Relaxed surfaces of CaBrF (P4/nmm)

Miller indices refer to the conventional cell with roughly a = 3.9 Å, c = 8.1 Å. A slab's termination, or an adsorbate's site, needn't be the most stable one. Unless it was free, the lattice is the bulk crystal's, which may come from another functional.

A (001) slab (4 Br, 4 Ca and 4 F atoms), relaxed in r2SCAN:
12
Lattice="3.8584 0 0 0 3.8584 0 0 0 28.7747" pbc="T T F"
Br 2.894 2.894 7.49
Ca 0.965 0.965 8.892
F 2.894 0.965 10.207
F 0.965 2.894 10.207
Ca 2.894 2.894 11.524
Br 0.965 0.965 12.911
Br 2.894 2.894 15.864
Ca 0.965 0.965 17.251
F 2.894 0.965 18.567
F 0.965 2.894 18.567
Ca 2.894 2.894 19.883
Br 0.965 0.965 21.284
